Relaxed structures from a DFT study of H2 adsorbed on Si-terminated tetragonal MoSi2(112) precovered with 14.5 O per nm²

They can include metastable forms and reference structures, such as a clean host or a free molecule. Learned potentials proposed many of the starting structures, and made any amorphous part.

A slab (H2Mo24O18Si60), relaxed in rev-vdW-DF2 with the first 48 atoms held:
104
Lattice="12.8556 0 0 -3.222 9.6417 0 0 0 25" pbc="T T F"
Si 3.178 3.18 6
Si 9.606 3.18 6
Si -0.039 6.394 6
Si 6.389 6.394 6
Si 3.172 9.608 6
Si 9.6 9.608 6
Si 5.609 2.397 6.673
Si 12.036 2.397 6.673
Si 2.392 5.611 6.673
Si 8.82 5.611 6.673
Si -0.825 8.825 6.673
Si 5.603 8.825 6.673
Mo 1.581 1.583 7.321
Mo 8.009 1.583 7.321
Mo 4.793 4.797 7.321
Mo 11.22 4.797 7.321
Mo 1.576 8.011 7.321
Mo 8.004 8.011 7.321
Si 3.982 0.769 7.968
Si 10.41 0.769 7.968
Si 0.765 3.983 7.968
Si 7.193 3.983 7.968
Si 3.977 7.197 7.968
Si 10.404 7.197 7.968
Si 3.196 3.199 8.641
Si 9.624 3.199 8.641
Si -0.02 6.413 8.641
Si 6.407 6.413 8.641
Si 3.191 9.627 8.641
Si 9.619 9.627 8.641
Mo 5.597 2.385 9.289
Mo 12.024 2.385 9.289
Mo 2.38 5.599 9.289
Mo 8.808 5.599 9.289
Mo -0.836 8.813 9.289
Mo 5.591 8.813 9.289
Si 1.57 1.571 9.937
Si 7.997 1.571 9.937
Si 4.781 4.785 9.937
Si 11.209 4.785 9.937
Si 1.564 7.999 9.937
Si 7.992 7.999 9.937
Si 4 0.787 10.609
Si 10.428 0.787 10.609
Si 0.784 4.001 10.609
Si 7.212 4.001 10.609
Si 3.995 7.215 10.609
Si 10.423 7.215 10.609
Mo 3.202 3.207 11.179
Mo -0.033 6.433 11.182
Mo 6.372 6.421 11.202
Mo 3.207 9.617 11.234
Mo 9.636 9.612 11.176
Mo 9.627 3.181 11.347
Si -0.756 2.314 11.957
Si 5.574 2.408 12.008
Si 2.378 5.575 11.958
Si 8.724 5.633 11.995
Si 5.617 8.733 12.089
Si -0.826 8.82 12.182
Si 8.17 1.426 12.494
Si 1.718 1.682 12.503
Si -1.559 4.899 12.515
Si 4.819 4.91 12.54
Si 8.096 8.048 12.459
Si 1.594 8.129 12.56
Mo 0.775 3.988 13.068
Mo 10.368 7.21 13.124
Mo 10.609 0.67 13.187
Mo 4.055 0.826 13.21
Mo 7.121 4.032 13.204
Mo 3.843 7.23 13.263
Si 9.59 3.077 13.926
O 8.068 2.17 14.06
O 12.448 0.713 14.6
O 0.398 5.499 14.62
Si 2.101 5.778 14.565
Si -2.503 9.118 14.588
Si -0.279 2.422 14.73
O 8.865 4.338 14.726
Si 5.387 8.652 14.676
O 10.859 2.562 14.893
O 3.765 2.652 14.909
Si -0.982 6.471 14.994
O 5.397 7.02 15.021
O 6.649 9.543 15.01
Si 2.196 3.336 15.084
Si 5.414 3.265 15.097
Si 6.45 5.676 15.097
Si 9.328 5.952 15.051
O 3.846 9.092 15.072
Si 5.714 0.487 15.189
Si 0.193 9.096 15.39
O 1.857 0.051 15.639
O 7.845 6.33 15.749
O 6.118 1.963 15.826
O 2.611 4.789 15.813
O -0.036 7.531 15.831
O 0.893 2.647 15.935
O 10.712 5.778 16.008
O 5.592 4.611 16.07
O 1.47 9.51 16.359
H 3.424 6.845 17.563
H 3.062 7.503 17.618

A slab (H2Mo24O18Si60), relaxed in rev-vdW-DF2 with the first 48 atoms held:
104
Lattice="12.8556 0 0 -3.222 9.6417 0 0 0 25" pbc="T T F"
Si 3.178 3.18 6
Si 9.606 3.18 6
Si -0.039 6.394 6
Si 6.389 6.394 6
Si 3.172 9.608 6
Si 9.6 9.608 6
Si 5.609 2.397 6.673
Si 12.036 2.397 6.673
Si 2.392 5.611 6.673
Si 8.82 5.611 6.673
Si -0.825 8.825 6.673
Si 5.603 8.825 6.673
Mo 1.581 1.583 7.321
Mo 8.009 1.583 7.321
Mo 4.793 4.797 7.321
Mo 11.22 4.797 7.321
Mo 1.576 8.011 7.321
Mo 8.004 8.011 7.321
Si 3.982 0.769 7.968
Si 10.41 0.769 7.968
Si 0.765 3.983 7.968
Si 7.193 3.983 7.968
Si 3.977 7.197 7.968
Si 10.404 7.197 7.968
Si 3.196 3.199 8.641
Si 9.624 3.199 8.641
Si -0.02 6.413 8.641
Si 6.407 6.413 8.641
Si 3.191 9.627 8.641
Si 9.619 9.627 8.641
Mo 5.597 2.385 9.289
Mo 12.024 2.385 9.289
Mo 2.38 5.599 9.289
Mo 8.808 5.599 9.289
Mo -0.836 8.813 9.289
Mo 5.591 8.813 9.289
Si 1.57 1.571 9.937
Si 7.997 1.571 9.937
Si 4.781 4.785 9.937
Si 11.209 4.785 9.937
Si 1.564 7.999 9.937
Si 7.992 7.999 9.937
Si 4 0.787 10.609
Si 10.428 0.787 10.609
Si 0.784 4.001 10.609
Si 7.212 4.001 10.609
Si 3.995 7.215 10.609
Si 10.423 7.215 10.609
Mo 3.202 3.207 11.179
Mo -0.033 6.433 11.182
Mo 6.372 6.421 11.202
Mo 3.207 9.617 11.235
Mo 9.636 9.612 11.176
Mo 9.627 3.181 11.347
Si -0.756 2.314 11.956
Si 5.573 2.407 12.007
Si 2.378 5.575 11.956
Si 8.723 5.633 11.996
Si 5.618 8.733 12.088
Si -0.827 8.82 12.183
Si 8.17 1.425 12.494
Si 1.718 1.682 12.502
Si -1.559 4.899 12.515
Si 4.819 4.909 12.539
Si 8.097 8.048 12.46
Si 1.594 8.128 12.56
Mo 0.775 3.988 13.069
Mo 10.368 7.21 13.125
Mo 10.61 0.67 13.187
Mo 4.056 0.825 13.21
Mo 7.121 4.03 13.204
Mo 3.843 7.229 13.262
Si 9.59 3.076 13.926
O 8.068 2.168 14.061
O 12.452 0.716 14.594
O 0.396 5.501 14.618
Si 2.1 5.777 14.56
Si -2.504 9.117 14.595
Si -0.277 2.423 14.73
O 8.864 4.337 14.726
Si 5.389 8.65 14.672
O 10.859 2.56 14.893
O 3.764 2.654 14.913
Si -0.984 6.47 14.995
O 5.397 7.019 15.021
O 6.652 9.538 15.013
Si 2.196 3.34 15.089
Si 5.413 3.262 15.098
Si 6.449 5.673 15.096
Si 9.327 5.951 15.051
O 3.849 9.089 15.079
Si 5.717 0.484 15.192
Si 0.197 9.092 15.39
O 1.865 0.057 15.633
O 7.843 6.327 15.748
O 6.117 1.961 15.827
O 2.609 4.796 15.815
O -0.041 7.53 15.836
O 0.892 2.648 15.938
O 10.711 5.775 16.009
O 5.593 4.608 16.069
O 1.474 9.503 16.359
H 8.648 8.719 17.171
H 9.307 8.863 17.508

A slab (H2Mo24O18Si60), relaxed in rev-vdW-DF2 with the first 48 atoms held:
104
Lattice="12.8556 0 0 -3.222 9.6417 0 0 0 25" pbc="T T F"
Si 3.178 3.18 6
Si 9.606 3.18 6
Si -0.039 6.394 6
Si 6.389 6.394 6
Si 3.172 9.608 6
Si 9.6 9.608 6
Si 5.609 2.397 6.673
Si 12.036 2.397 6.673
Si 2.392 5.611 6.673
Si 8.82 5.611 6.673
Si -0.825 8.825 6.673
Si 5.603 8.825 6.673
Mo 1.581 1.583 7.321
Mo 8.009 1.583 7.321
Mo 4.793 4.797 7.321
Mo 11.22 4.797 7.321
Mo 1.576 8.011 7.321
Mo 8.004 8.011 7.321
Si 3.982 0.769 7.968
Si 10.41 0.769 7.968
Si 0.765 3.983 7.968
Si 7.193 3.983 7.968
Si 3.977 7.197 7.968
Si 10.404 7.197 7.968
Si 3.196 3.199 8.641
Si 9.624 3.199 8.641
Si -0.02 6.413 8.641
Si 6.407 6.413 8.641
Si 3.191 9.627 8.641
Si 9.619 9.627 8.641
Mo 5.597 2.385 9.289
Mo 12.024 2.385 9.289
Mo 2.38 5.599 9.289
Mo 8.808 5.599 9.289
Mo -0.836 8.813 9.289
Mo 5.591 8.813 9.289
Si 1.57 1.571 9.937
Si 7.997 1.571 9.937
Si 4.781 4.785 9.937
Si 11.209 4.785 9.937
Si 1.564 7.999 9.937
Si 7.992 7.999 9.937
Si 4 0.787 10.609
Si 10.428 0.787 10.609
Si 0.784 4.001 10.609
Si 7.212 4.001 10.609
Si 3.995 7.215 10.609
Si 10.423 7.215 10.609
Mo 3.202 3.207 11.179
Mo -0.033 6.433 11.182
Mo 6.372 6.421 11.202
Mo 3.207 9.617 11.234
Mo 9.636 9.612 11.176
Mo 9.627 3.181 11.347
Si -0.756 2.314 11.957
Si 5.574 2.408 12.008
Si 2.378 5.575 11.958
Si 8.724 5.633 11.995
Si 5.617 8.733 12.088
Si -0.826 8.82 12.183
Si 8.17 1.426 12.494
Si 1.718 1.682 12.503
Si -1.559 4.899 12.515
Si 4.819 4.91 12.54
Si 8.096 8.048 12.459
Si 1.595 8.129 12.56
Mo 0.775 3.988 13.068
Mo 10.369 7.21 13.124
Mo 10.609 0.67 13.187
Mo 4.055 0.826 13.21
Mo 7.121 4.032 13.204
Mo 3.844 7.23 13.262
Si 9.59 3.077 13.926
O 8.069 2.17 14.061
O 12.448 0.713 14.6
O 0.398 5.499 14.62
Si 2.102 5.778 14.565
Si -2.503 9.118 14.588
Si -0.279 2.422 14.73
O 8.865 4.338 14.726
Si 5.387 8.652 14.676
O 10.859 2.562 14.894
O 3.765 2.651 14.908
Si -0.981 6.471 14.994
O 5.398 7.021 15.021
O 6.649 9.543 15.01
Si 2.197 3.335 15.084
Si 5.414 3.265 15.097
Si 6.451 5.676 15.097
Si 9.328 5.952 15.051
O 3.847 9.093 15.072
Si 5.715 0.487 15.189
Si 0.194 9.096 15.39
O 1.857 0.051 15.639
O 7.845 6.329 15.749
O 6.118 1.963 15.826
O 2.611 4.788 15.812
O -0.035 7.531 15.831
O 0.893 2.646 15.935
O 10.713 5.778 16.008
O 5.592 4.611 16.069
O 1.471 9.51 16.359
H 3.439 6.839 17.511
H 3.065 7.489 17.577

A slab (H2Mo24O18Si60), relaxed in rev-vdW-DF2 with the first 48 atoms held:
104
Lattice="12.8556 0 0 -3.222 9.6417 0 0 0 25" pbc="T T F"
Si 3.178 3.18 6
Si 9.606 3.18 6
Si -0.039 6.394 6
Si 6.389 6.394 6
Si 3.172 9.608 6
Si 9.6 9.608 6
Si 5.609 2.397 6.673
Si 12.036 2.397 6.673
Si 2.392 5.611 6.673
Si 8.82 5.611 6.673
Si -0.825 8.825 6.673
Si 5.603 8.825 6.673
Mo 1.581 1.583 7.321
Mo 8.009 1.583 7.321
Mo 4.793 4.797 7.321
Mo 11.22 4.797 7.321
Mo 1.576 8.011 7.321
Mo 8.004 8.011 7.321
Si 3.982 0.769 7.968
Si 10.41 0.769 7.968
Si 0.765 3.983 7.968
Si 7.193 3.983 7.968
Si 3.977 7.197 7.968
Si 10.404 7.197 7.968
Si 3.196 3.199 8.641
Si 9.624 3.199 8.641
Si -0.02 6.413 8.641
Si 6.407 6.413 8.641
Si 3.191 9.627 8.641
Si 9.619 9.627 8.641
Mo 5.597 2.385 9.289
Mo 12.024 2.385 9.289
Mo 2.38 5.599 9.289
Mo 8.808 5.599 9.289
Mo -0.836 8.813 9.289
Mo 5.591 8.813 9.289
Si 1.57 1.571 9.937
Si 7.997 1.571 9.937
Si 4.781 4.785 9.937
Si 11.209 4.785 9.937
Si 1.564 7.999 9.937
Si 7.992 7.999 9.937
Si 4 0.787 10.609
Si 10.428 0.787 10.609
Si 0.784 4.001 10.609
Si 7.212 4.001 10.609
Si 3.995 7.215 10.609
Si 10.423 7.215 10.609
Mo 3.202 3.207 11.178
Mo -0.033 6.433 11.182
Mo 6.372 6.421 11.202
Mo 3.207 9.617 11.235
Mo 9.636 9.612 11.176
Mo 9.627 3.181 11.347
Si -0.756 2.314 11.957
Si 5.574 2.408 12.007
Si 2.378 5.575 11.956
Si 8.724 5.633 11.995
Si 5.617 8.733 12.089
Si -0.826 8.82 12.184
Si 8.17 1.426 12.494
Si 1.719 1.682 12.504
Si -1.559 4.899 12.515
Si 4.819 4.91 12.54
Si 8.096 8.048 12.459
Si 1.595 8.128 12.56
Mo 0.776 3.988 13.069
Mo 10.368 7.21 13.124
Mo 10.609 0.67 13.187
Mo 4.056 0.826 13.21
Mo 7.122 4.032 13.204
Mo 3.843 7.229 13.263
Si 9.59 3.077 13.926
O 8.069 2.169 14.061
O 12.447 0.713 14.601
O 0.397 5.499 14.619
Si 2.101 5.775 14.56
Si -2.504 9.118 14.588
Si -0.278 2.422 14.73
O 8.865 4.338 14.726
Si 5.385 8.651 14.676
O 10.859 2.563 14.894
O 3.766 2.655 14.901
Si -0.981 6.471 14.994
O 5.397 7.02 15.023
O 6.647 9.543 15.009
Si 2.198 3.337 15.088
Si 5.414 3.264 15.098
Si 6.451 5.675 15.098
Si 9.328 5.952 15.051
O 3.845 9.088 15.084
Si 5.714 0.485 15.193
Si 0.192 9.097 15.391
O 1.856 0.051 15.64
O 7.846 6.33 15.749
O 6.118 1.962 15.826
O 2.611 4.794 15.815
O -0.035 7.531 15.831
O 0.892 2.648 15.936
O 10.713 5.778 16.008
O 5.594 4.61 16.07
O 1.466 9.512 16.363
H 3.75 2.221 18.038
H 3.508 2.921 18.168
